Relaxed crystal structures

CsGaSb4 (Pnma), relaxed in r2SCAN+rVV10:
{"group": "Pnma", "cell": {"a": 10.815, "b": 4.234, "c": 18.486}, "sites": [["Cs", "4c", 0.6769, 0.75, 0.067], ["Ga", "4c", 0.1734, 0.25, 0.1325], ["Sb", "4c", 0.3182, 0.75, 0.111], ["Sb", "4c", 0.4132, 0.75, 0.2544], ["Sb", "4c", 0.5883, 0.25, 0.2327], ["Sb", "4c", 0.9714, 0.25, 0.0494]]}

NaGaSb4 (Pnma), relaxed in r2SCAN+rVV10:
{"group": "Pnma", "cell": {"a": 10.13, "b": 4.178, "c": 17.076}, "sites": [["Na", "4c", 0.6731, 0.75, 0.0623], ["Ga", "4c", 0.1951, 0.25, 0.1287], ["Sb", "4c", 0.3439, 0.75, 0.0901], ["Sb", "4c", 0.4537, 0.75, 0.243], ["Sb", "4c", 0.6431, 0.25, 0.2177], ["Sb", "4c", 0.9633, 0.25, 0.0531]]}

KNaGa2Sb8 (Pmn21), relaxed in r2SCAN+rVV10:
{"group": "Pmn2_1", "cell": {"a": 4.2, "b": 10.245, "c": 17.475}, "sites": [["Na", "2a", 0, 0.5837, 0.562], ["K", "2a", 0, 0.0621, 0.9341], ["Ga", "2a", 0, 0.9393, 0.1283], ["Ga", "2a", 0, 0.4435, 0.3696], ["Sb", "2a", 0, 0.9094, 0.5976], ["Sb", "2a", 0, 0.4102, 0.9062], ["Sb", "2a", 0, 0.8041, 0.7476], ["Sb", "2a", 0, 0.3079, 0.755], ["Sb", "2a", 0, 0.3817, 0.2204], ["Sb", "2a", 0, 0.8788, 0.2757], ["Sb", "2a", 0, 0.7115, 0.0522], ["Sb", "2a", 0, 0.2205, 0.448]]}

KGaBiSb3 (Pnma), relaxed in r2SCAN+rVV10:
{"group": "Pnma", "cell": {"a": 10.463, "b": 4.257, "c": 17.824}, "sites": [["K", "4c", 0.6781, 0.75, 0.0631], ["Ga", "4c", 0.1925, 0.25, 0.1324], ["Sb", "4c", 0.3369, 0.75, 0.1011], ["Sb", "4c", 0.4439, 0.75, 0.2474], ["Sb", "4c", 0.6248, 0.25, 0.2234], ["Bi", "4c", 0.965, 0.25, 0.0558]]}

KNaGa2BiSb7 (Pmn21), relaxed in r2SCAN+rVV10:
{"group": "Pmn2_1", "cell": {"a": 4.222, "b": 10.3, "c": 17.471}, "sites": [["Na", "2a", 0, 0.5996, 0.56], ["K", "2a", 0, 0.0571, 0.9373], ["Ga", "2a", 0, 0.9422, 0.1324], ["Ga", "2a", 0, 0.4447, 0.3716], ["Sb", "2a", 0, 0.9098, 0.6004], ["Sb", "2a", 0, 0.4093, 0.908], ["Sb", "2a", 0, 0.7996, 0.7492], ["Sb", "2a", 0, 0.3023, 0.7583], ["Sb", "2a", 0, 0.3847, 0.2215], ["Sb", "2a", 0, 0.8828, 0.28], ["Bi", "2a", 0, 0.7049, 0.0582], ["Sb", "2a", 0, 0.2228, 0.4494]]}

NaGaBiSb3 (Pnma), relaxed in r2SCAN+rVV10:
{"group": "Pnma", "cell": {"a": 10.252, "b": 4.218, "c": 16.992}, "sites": [["Na", "4c", 0.6671, 0.75, 0.062], ["Ga", "4c", 0.1976, 0.25, 0.1276], ["Sb", "4c", 0.3424, 0.75, 0.0875], ["Bi", "4c", 0.4539, 0.75, 0.2459], ["Sb", "4c", 0.6487, 0.25, 0.2173], ["Sb", "4c", 0.9656, 0.25, 0.0534]]}

KNaGa2Bi2Sb6 (Pmn21), relaxed in r2SCAN+rVV10:
{"group": "Pmn2_1", "cell": {"a": 4.243, "b": 10.322, "c": 17.451}, "sites": [["Na", "2a", 0, 0.5901, 0.562], ["K", "2a", 0, 0.0632, 0.935], ["Ga", "2a", 0, 0.9433, 0.1279], ["Ga", "2a", 0, 0.4467, 0.3716], ["Sb", "2a", 0, 0.9088, 0.596], ["Sb", "2a", 0, 0.4103, 0.9097], ["Bi", "2a", 0, 0.8021, 0.7508], ["Bi", "2a", 0, 0.3072, 0.7534], ["Sb", "2a", 0, 0.3895, 0.221], ["Sb", "2a", 0, 0.8859, 0.2759], ["Sb", "2a", 0, 0.7153, 0.0522], ["Sb", "2a", 0, 0.2214, 0.4478]]}

Na4InGa3Bi2Sb14 (Pm), relaxed in r2SCAN+rVV10:
{"group": "Pm", "cell": {"a": 10.285, "b": 4.216, "c": 17.164, "beta": 89.98}, "sites": [["Na", "1a", 0.589, 0, 0.559], ["Na", "1a", 0.0659, 0, 0.9358], ["Na", "1b", 0.4077, 0.5, 0.0571], ["Na", "1b", 0.9191, 0.5, 0.4438], ["In", "1a", 0.9394, 0, 0.1313], ["Ga", "1a", 0.4348, 0, 0.3726], ["Ga", "1b", 0.0459, 0.5, 0.6312], ["Ga", "1b", 0.5457, 0.5, 0.868], ["Sb", "1a", 0.9016, 0, 0.5924], ["Sb", "1a", 0.3993, 0, 0.9065], ["Sb", "1a", 0.7836, 0, 0.742], ["Sb", "1a", 0.2826, 0, 0.7568], ["Sb", "1a", 0.3931, 0, 0.2179], ["Sb", "1a", 0.8859, 0, 0.2937], ["Sb", "1a", 0.2054, 0, 0.4466], ["Sb", "1b", 0.102, 0.5, 0.0847], ["Sb", "1b", 0.5805, 0.5, 0.4125], ["Sb", "1b", 0.2054, 0.5, 0.2387], ["Sb", "1b", 0.7012, 0.5, 0.2642], ["Sb", "1b", 0.5983, 0.5, 0.7148], ["Sb", "1b", 0.0974, 0.5, 0.7839], ["Sb", "1b", 0.773, 0.5, 0.9443], ["Bi", "1a", 0.6888, 0, 0.0525], ["Bi", "1b", 0.2836, 0.5, 0.5565]]}

KNa3InGa3BiSb15 (Pm), relaxed in r2SCAN+rVV10:
{"group": "Pm", "cell": {"a": 10.291, "b": 4.219, "c": 17.378, "beta": 89.32}, "sites": [["K", "1a", 0.5507, 0, 0.5678], ["Na", "1a", 0.0649, 0, 0.9325], ["Na", "1b", 0.4085, 0.5, 0.0566], ["Na", "1b", 0.8999, 0.5, 0.4466], ["In", "1a", 0.941, 0, 0.1315], ["Ga", "1a", 0.4328, 0, 0.3677], ["Ga", "1b", 0.0494, 0.5, 0.6301], ["Ga", "1b", 0.5498, 0.5, 0.8741], ["Sb", "1a", 0.9027, 0, 0.5963], ["Sb", "1a", 0.3993, 0, 0.9071], ["Sb", "1a", 0.7951, 0, 0.7476], ["Sb", "1a", 0.2968, 0, 0.7558], ["Sb", "1a", 0.3883, 0, 0.2163], ["Sb", "1a", 0.8848, 0, 0.2925], ["Sb", "1a", 0.2025, 0, 0.4438], ["Sb", "1b", 0.1025, 0.5, 0.0837], ["Sb", "1b", 0.5776, 0.5, 0.4052], ["Sb", "1b", 0.2007, 0.5, 0.2363], ["Sb", "1b", 0.7024, 0.5, 0.2596], ["Sb", "1b", 0.6106, 0.5, 0.7251], ["Sb", "1b", 0.1106, 0.5, 0.7795], ["Sb", "1b", 0.7743, 0.5, 0.9496], ["Bi", "1a", 0.6896, 0, 0.0567], ["Sb", "1b", 0.2699, 0.5, 0.548]]}
